Relaxed structures: P-4m2 HgCdTe2(100) [zincblende (110)] on Cmc21 BaMgF4(010)

3 cells of HgCdTe2(100) on 4 of BaMgF4(010), with [011] along [100]; the film is strained by +2.6% and +1.8% in the plane and −2.0% along its normal. The learned potential PET-MAD placed the film on the substrate, for up to three pairs of terminations. DFT then relaxed up to 6 Å on each side of the interface, with the rest of the substrate held and the rest of the film rigid, and the same atoms of each slab alone.

The interface (24 Ba, 15 Cd, 96 F, 15 Hg, 24 Mg and 30 Te atoms), relaxed in r2SCAN+rVV10:
204
Lattice="8.217 0 0 0 11.5293 0 0 0 56" pbc="T T F"
F 2.054 4.315 6.522
F 6.163 4.315 6.522
F 2.054 10.079 6.522
F 6.163 10.079 6.522
F 2.054 1.431 6.898
F 6.163 1.431 6.898
F 2.054 7.196 6.898
F 6.163 7.196 6.898
Ba 4.106 2.891 7.386
Ba 8.214 2.891 7.386
Ba 4.106 8.656 7.386
Ba 8.214 8.656 7.386
Mg 2.055 5.606 7.963
Mg 6.163 5.606 7.963
Mg 2.055 11.371 7.963
Mg 6.163 11.371 7.963
F 0 5.572 8.134
F 4.108 5.572 8.134
F 0 11.337 8.134
F 4.108 11.337 8.134
F 2.054 3.886 9.044
F 6.162 3.886 9.044
F 2.054 9.651 9.044
F 6.162 9.651 9.044
F 2.054 0.961 9.596
F 6.163 0.961 9.596
F 2.054 6.726 9.596
F 6.163 6.726 9.596
F 0.001 2.664 10.425
F 4.109 2.664 10.425
F 0.001 8.429 10.425
F 4.109 8.429 10.425
Mg 2.055 2.69 10.567
Mg 6.164 2.69 10.567
Mg 2.055 8.455 10.567
Mg 6.164 8.455 10.567
Ba 0 5.752 11.395
Ba 4.109 5.752 11.395
Ba 0 11.516 11.395
Ba 4.109 11.516 11.395
F 2.054 4.199 11.754
F 6.163 4.199 11.754
F 2.054 9.963 11.754
F 6.163 9.963 11.754
F 2.054 1.515 12.122
F 6.163 1.515 12.122
F 2.054 7.279 12.122
F 6.163 7.279 12.122
F 0 4.397 13.644
F 4.109 4.397 13.644
F 0 10.162 13.644
F 4.109 10.162 13.644
F 0 1.317 14.012
F 4.109 1.317 14.012
F 0 7.081 14.012
F 4.109 7.081 14.012
Ba 2.054 2.869 14.371
Ba 6.163 2.869 14.371
Ba 2.054 8.634 14.371
Ba 6.163 8.634 14.371
Mg 0 5.569 15.197
Mg 4.109 5.569 15.197
Mg 0 11.334 15.197
Mg 4.109 11.334 15.197
F 2.054 5.54 15.321
F 6.163 5.54 15.321
F 2.054 11.304 15.321
F 6.163 11.304 15.321
F 0 3.819 16.126
F 4.109 3.819 16.126
F 0 9.584 16.126
F 4.109 9.584 16.126
F 0 0.937 16.762
F 4.109 0.937 16.762
F 0 6.702 16.762
F 4.109 6.702 16.762
F 2.054 2.657 17.567
F 6.163 2.657 17.567
F 2.054 8.422 17.567
F 6.163 8.422 17.567
Mg 0 2.687 17.691
Mg 4.109 2.687 17.691
Mg 0 8.452 17.691
Mg 4.109 8.452 17.691
Ba 2.054 5.752 18.517
Ba 6.163 5.752 18.517
Ba 2.054 11.516 18.517
Ba 6.163 11.516 18.517
F 0 4.199 18.876
F 4.109 4.199 18.876
F 0 9.963 18.876
F 4.109 9.963 18.876
F 0 1.515 19.244
F 4.109 1.515 19.244
F 0 7.279 19.244
F 4.109 7.279 19.244
F 2.054 4.397 20.766
F 6.163 4.397 20.766
F 2.054 10.162 20.766
F 6.163 10.162 20.766
F 2.054 1.317 21.134
F 6.163 1.317 21.134
F 2.054 7.081 21.134
F 6.163 7.081 21.134
Ba 4.108 2.854 21.529
Ba 8.213 2.875 21.486
Ba 0.004 8.615 21.53
Ba 4.106 8.634 21.5
Mg 2.066 5.563 22.327
Mg 6.152 5.574 22.323
Mg 2.041 11.338 22.324
Mg 6.184 11.342 22.313
F 0.009 11.272 22.43
F 4.107 5.5 22.459
F 0.003 5.585 22.485
F 4.107 11.357 22.487
F 1.981 3.771 23.228
F 6.227 3.852 23.298
F 2.121 9.609 23.291
F 6.112 9.626 23.299
F 6.249 1.016 23.824
F 2.121 6.776 23.845
F 6.102 6.782 23.84
F 1.989 0.946 23.919
F 4.095 2.6 24.575
F 0.008 8.429 24.615
F 4.12 8.512 24.85
F 0.01 2.713 24.899
Mg 2.099 2.683 24.89
Mg 6.106 2.726 24.91
Mg 2.015 8.499 24.92
Mg 6.221 8.482 24.902
Ba 4.12 11.417 25.429
Ba 0.019 5.687 25.471
Ba 8.178 0.089 25.602
Ba 4.121 5.91 25.622
F 2.167 4.331 25.795
F 6.088 4.311 25.994
F 6.231 10.048 25.996
F 1.981 10.094 25.989
F 5.972 1.432 26.31
F 1.962 7.226 26.36
F 6.325 7.202 26.353
F 2.182 1.516 26.525
Te 4.756 8.411 28.835
Te 2.065 4.629 28.879
Te 7.657 0.574 29.039
Cd 1.929 1.854 29.099
Cd 7.242 9.397 29.578
Cd 4.49 5.77 29.694
Te 3.504 0.659 31.176
Hg 0.801 5.409 31.242
Hg 3.567 9.319 31.195
Hg 6.189 1.536 31.254
Te 6.313 4.428 31.29
Te 0.856 8.268 31.326
Te 7.662 0.614 33.523
Cd 2.128 1.605 33.521
Te 2.184 4.457 33.523
Cd 4.867 5.448 33.521
Te 4.923 8.3 33.523
Cd 7.606 9.291 33.521
Te 3.548 0.647 35.779
Hg 6.249 1.625 35.785
Te 6.287 4.49 35.779
Hg 0.771 5.468 35.785
Te 0.809 8.333 35.779
Hg 3.51 9.311 35.785
Te 7.662 0.614 38.042
Cd 2.128 1.605 38.04
Te 2.184 4.457 38.042
Cd 4.867 5.448 38.04
Te 4.923 8.3 38.042
Cd 7.606 9.291 38.04
Te 3.548 0.647 40.298
Hg 6.249 1.625 40.303
Te 6.287 4.49 40.298
Hg 0.771 5.468 40.303
Te 0.809 8.333 40.298
Hg 3.51 9.311 40.303
Te 7.662 0.614 42.561
Cd 2.128 1.605 42.559
Te 2.184 4.457 42.561
Cd 4.867 5.448 42.559
Te 4.923 8.3 42.561
Cd 7.606 9.291 42.559
Te 3.548 0.647 44.817
Hg 6.249 1.625 44.822
Te 6.287 4.49 44.817
Hg 0.771 5.468 44.822
Te 0.809 8.333 44.817
Hg 3.51 9.311 44.822
Te 7.712 0.615 47.069
Cd 2.179 1.604 47.132
Te 2.234 4.458 47.069
Cd 4.918 5.447 47.132
Te 4.973 8.302 47.069
Cd 7.657 9.29 47.132
Hg 5.867 1.894 48.742
Hg 0.389 5.737 48.742
Hg 3.128 9.58 48.742
Te 3.454 0.721 49.494
Te 6.193 4.564 49.494
Te 0.715 8.407 49.494

The strained slab of P-4m2 HgCdTe2(100) [zincblende (110)] alone (15 Cd, 15 Hg and 30 Te atoms), relaxed in r2SCAN+rVV10:
60
Lattice="8.217 0 0 0 11.5293 0 0 0 34.56" pbc="T T F"
Te 7.575 0.682 6.94
Te 2.095 4.529 6.943
Te 4.836 8.373 6.942
Cd 1.772 1.858 7.73
Cd 4.509 5.705 7.733
Cd 7.252 9.541 7.733
Hg 6.311 1.556 9.287
Hg 0.83 5.399 9.292
Hg 3.57 9.246 9.291
Te 3.592 0.596 9.425
Te 6.329 4.435 9.424
Te 0.852 8.277 9.427
Te 7.668 0.612 11.648
Cd 2.134 1.602 11.647
Te 2.19 4.455 11.648
Cd 4.873 5.445 11.647
Te 4.929 8.298 11.648
Cd 7.612 9.289 11.647
Te 3.554 0.645 13.905
Hg 6.255 1.622 13.91
Te 6.293 4.488 13.905
Hg 0.777 5.465 13.91
Te 0.815 8.331 13.905
Hg 3.516 9.309 13.91
Te 7.668 0.612 16.167
Cd 2.134 1.602 16.165
Te 2.19 4.455 16.167
Cd 4.873 5.445 16.165
Te 4.929 8.298 16.167
Cd 7.612 9.289 16.165
Te 3.554 0.645 18.424
Hg 6.255 1.622 18.429
Te 6.293 4.488 18.424
Hg 0.777 5.465 18.429
Te 0.815 8.331 18.424
Hg 3.516 9.309 18.429
Te 7.668 0.612 20.686
Cd 2.134 1.602 20.684
Te 2.19 4.455 20.686
Cd 4.873 5.445 20.684
Te 4.929 8.298 20.686
Cd 7.612 9.289 20.684
Te 3.554 0.645 22.942
Hg 6.255 1.622 22.947
Te 6.293 4.488 22.942
Hg 0.777 5.465 22.947
Te 0.815 8.331 22.942
Hg 3.516 9.309 22.947
Te 7.718 0.613 25.194
Te 2.24 4.456 25.194
Te 4.979 8.299 25.194
Cd 2.185 1.602 25.257
Cd 4.924 5.445 25.257
Cd 7.663 9.288 25.257
Hg 5.873 1.892 26.867
Hg 0.395 5.735 26.867
Hg 3.134 9.578 26.867
Te 3.46 0.719 27.619
Te 6.199 4.562 27.619
Te 0.721 8.405 27.619

The interface (24 Ba, 15 Cd, 96 F, 15 Hg, 24 Mg and 30 Te atoms), relaxed in r2SCAN+rVV10:
204
Lattice="8.217 0 0 0 11.5293 0 0 0 57.6" pbc="T T F"
F 2.054 4.315 7.198
F 6.163 4.315 7.198
F 2.054 10.079 7.198
F 6.163 10.079 7.198
F 2.054 1.431 7.573
F 6.163 1.431 7.573
F 2.054 7.196 7.573
F 6.163 7.196 7.573
Ba 4.106 2.891 8.062
Ba 8.214 2.891 8.062
Ba 4.106 8.656 8.062
Ba 8.214 8.656 8.062
Mg 2.055 5.606 8.639
Mg 6.163 5.606 8.639
Mg 2.055 11.371 8.639
Mg 6.163 11.371 8.639
F 0 5.572 8.809
F 4.108 5.572 8.809
F 0 11.337 8.809
F 4.108 11.337 8.809
F 2.054 3.886 9.719
F 6.162 3.886 9.719
F 2.054 9.651 9.719
F 6.162 9.651 9.719
F 2.054 0.961 10.271
F 6.163 0.961 10.271
F 2.054 6.726 10.271
F 6.163 6.726 10.271
F 0.001 2.664 11.1
F 4.109 2.664 11.1
F 0.001 8.429 11.1
F 4.109 8.429 11.1
Mg 2.055 2.69 11.242
Mg 6.164 2.69 11.242
Mg 2.055 8.455 11.242
Mg 6.164 8.455 11.242
Ba 0 5.752 12.07
Ba 4.109 5.752 12.07
Ba 0 11.516 12.07
Ba 4.109 11.516 12.07
F 2.054 4.199 12.429
F 6.163 4.199 12.429
F 2.054 9.963 12.429
F 6.163 9.963 12.429
F 2.054 1.515 12.797
F 6.163 1.515 12.797
F 2.054 7.279 12.797
F 6.163 7.279 12.797
F 0 4.397 14.319
F 4.109 4.397 14.319
F 0 10.162 14.319
F 4.109 10.162 14.319
F 0 1.317 14.687
F 4.109 1.317 14.687
F 0 7.081 14.687
F 4.109 7.081 14.687
Ba 2.054 2.869 15.046
Ba 6.163 2.869 15.046
Ba 2.054 8.634 15.046
Ba 6.163 8.634 15.046
Mg 0 5.569 15.872
Mg 4.109 5.569 15.872
Mg 0 11.334 15.872
Mg 4.109 11.334 15.872
F 2.054 5.54 15.996
F 6.163 5.54 15.996
F 2.054 11.304 15.996
F 6.163 11.304 15.996
F 0 3.819 16.802
F 4.109 3.819 16.802
F 0 9.584 16.802
F 4.109 9.584 16.802
F 0 0.937 17.437
F 4.109 0.937 17.437
F 0 6.702 17.437
F 4.109 6.702 17.437
F 2.054 2.657 18.242
F 6.163 2.657 18.242
F 2.054 8.422 18.242
F 6.163 8.422 18.242
Mg 0 2.687 18.366
Mg 4.109 2.687 18.366
Mg 0 8.452 18.366
Mg 4.109 8.452 18.366
Ba 2.054 5.752 19.193
Ba 6.163 5.752 19.193
Ba 2.054 11.516 19.193
Ba 6.163 11.516 19.193
F 0 4.199 19.551
F 4.109 4.199 19.551
F 0 9.963 19.551
F 4.109 9.963 19.551
F 0 1.515 19.919
F 4.109 1.515 19.919
F 0 7.279 19.919
F 4.109 7.279 19.919
F 2.054 4.397 21.441
F 6.163 4.397 21.441
F 2.054 10.162 21.441
F 6.163 10.162 21.441
F 2.054 1.317 21.81
F 6.163 1.317 21.81
F 2.054 7.081 21.81
F 6.163 7.081 21.81
Ba -0.001 2.872 22.173
Ba 4.11 2.853 22.204
Ba 4.108 8.636 22.176
Ba 8.216 8.614 22.21
Mg 2.075 5.577 22.995
Mg 6.139 5.573 23.001
Mg 2.033 11.339 22.995
Mg 6.182 11.337 22.995
F 4.107 5.501 23.11
F 8.215 11.259 23.109
F 8.214 5.601 23.162
F 4.106 11.362 23.158
F 6.233 3.821 23.938
F 1.982 3.863 23.981
F 2.123 9.609 23.966
F 6.087 9.62 23.987
F 1.968 1.009 24.52
F 6.24 0.997 24.523
F 2.128 6.777 24.521
F 6.083 6.774 24.532
F 4.104 2.632 25.271
F 8.21 8.438 25.289
Mg 2.088 2.726 25.592
Mg 6.123 2.711 25.577
F 8.213 2.732 25.552
Mg 2.009 8.487 25.594
F 4.108 8.485 25.564
Mg 6.198 8.484 25.615
Ba 8.215 5.678 26.07
Ba 4.112 11.468 26.069
Ba 0 0.083 26.322
Ba 4.081 5.893 26.35
F 6.061 4.336 26.568
F 2.023 10.077 26.647
F 2.11 4.3 26.69
F 6.2 10.067 26.696
F 6.064 1.44 27.04
F 2.171 1.457 27.032
F 1.889 7.204 27.033
F 6.31 7.19 27.063
Te 6.948 3.81 29.666
Te 4.171 7.644 29.72
Te 1.382 11.481 29.805
Hg 1.124 2.645 30.443
Hg 6.59 6.473 30.405
Hg 3.815 10.299 30.444
Cd 5.661 2.928 32.015
Cd 2.877 6.744 32.048
Te 5.642 0.058 32.118
Te 2.961 3.891 32.138
Te 0.189 7.716 32.14
Cd 0.091 10.558 32.106
Te 1.507 0.018 34.366
Hg 1.469 2.884 34.371
Te 6.985 3.862 34.366
Hg 6.947 6.727 34.371
Te 4.246 7.705 34.366
Hg 4.208 10.57 34.371
Te 5.621 0.051 36.629
Cd 5.565 2.904 36.627
Te 2.882 3.895 36.629
Cd 2.826 6.747 36.627
Te 0.143 7.738 36.629
Cd 0.087 10.59 36.627
Te 1.507 0.018 38.885
Hg 1.469 2.884 38.89
Te 6.985 3.862 38.885
Hg 6.947 6.727 38.89
Te 4.246 7.705 38.885
Hg 4.208 10.57 38.89
Te 5.621 0.051 41.148
Cd 5.565 2.904 41.146
Te 2.882 3.895 41.148
Cd 2.826 6.747 41.146
Te 0.143 7.738 41.148
Cd 0.087 10.59 41.146
Te 1.507 0.018 43.404
Hg 1.469 2.884 43.409
Te 6.985 3.862 43.404
Hg 6.947 6.727 43.409
Te 4.246 7.705 43.404
Hg 4.208 10.57 43.409
Te 5.621 0.051 45.667
Cd 5.565 2.904 45.664
Te 2.882 3.895 45.667
Cd 2.826 6.747 45.664
Te 0.143 7.738 45.667
Cd 0.087 10.59 45.664
Te 1.542 0.069 47.889
Te 7.02 3.913 47.889
Te 4.281 7.756 47.889
Hg 1.522 2.947 48.029
Hg 7 6.79 48.029
Hg 4.261 10.633 48.029
Cd 5.2 2.646 49.584
Cd 2.461 6.489 49.584
Cd 7.939 10.332 49.584
Te 2.78 3.816 50.38
Te 0.042 7.659 50.38
Te 5.519 11.502 50.38

The strained slab of P-4m2 HgCdTe2(100) [zincblende (110)] alone (15 Cd, 15 Hg and 30 Te atoms), relaxed in r2SCAN+rVV10:
60
Lattice="8.217 0 0 0 11.5293 0 0 0 34.56" pbc="T T F"
Te 6.902 3.821 6.946
Te 4.164 7.664 6.947
Te 1.425 11.507 6.947
Hg 1.069 2.625 7.73
Hg 6.548 6.468 7.73
Hg 3.809 10.311 7.731
Cd 5.613 2.917 9.281
Cd 2.874 6.759 9.281
Cd 0.135 10.603 9.281
Te 5.664 0.059 9.389
Te 2.924 3.902 9.389
Te 0.186 7.745 9.389
Te 1.496 0.019 11.614
Hg 1.457 2.885 11.619
Te 6.974 3.863 11.614
Hg 6.935 6.728 11.619
Te 4.235 7.706 11.614
Hg 4.196 10.571 11.619
Te 5.61 0.053 13.877
Cd 5.554 2.905 13.875
Te 2.871 3.896 13.877
Cd 2.815 6.748 13.875
Te 0.132 7.739 13.877
Cd 0.076 10.591 13.875
Te 1.496 0.019 16.133
Hg 1.457 2.885 16.138
Te 6.974 3.863 16.133
Hg 6.935 6.728 16.138
Te 4.235 7.706 16.133
Hg 4.196 10.571 16.138
Te 5.61 0.053 18.395
Cd 5.554 2.905 18.394
Te 2.871 3.896 18.395
Cd 2.815 6.748 18.394
Te 0.132 7.739 18.395
Cd 0.076 10.591 18.394
Te 1.496 0.019 20.652
Hg 1.457 2.885 20.657
Te 6.974 3.863 20.652
Hg 6.935 6.728 20.657
Te 4.235 7.706 20.652
Hg 4.196 10.571 20.657
Te 5.61 0.053 22.914
Cd 5.554 2.905 22.912
Te 2.871 3.896 22.914
Cd 2.815 6.748 22.912
Te 0.132 7.739 22.914
Cd 0.076 10.591 22.912
Te 1.531 0.07 25.137
Te 7.009 3.913 25.137
Te 4.27 7.757 25.137
Hg 1.51 2.948 25.277
Hg 6.988 6.791 25.277
Hg 4.25 10.634 25.277
Cd 5.189 2.647 26.832
Cd 2.45 6.49 26.832
Cd 7.928 10.333 26.832
Te 2.769 3.817 27.627
Te 0.03 7.66 27.627
Te 5.508 11.503 27.627
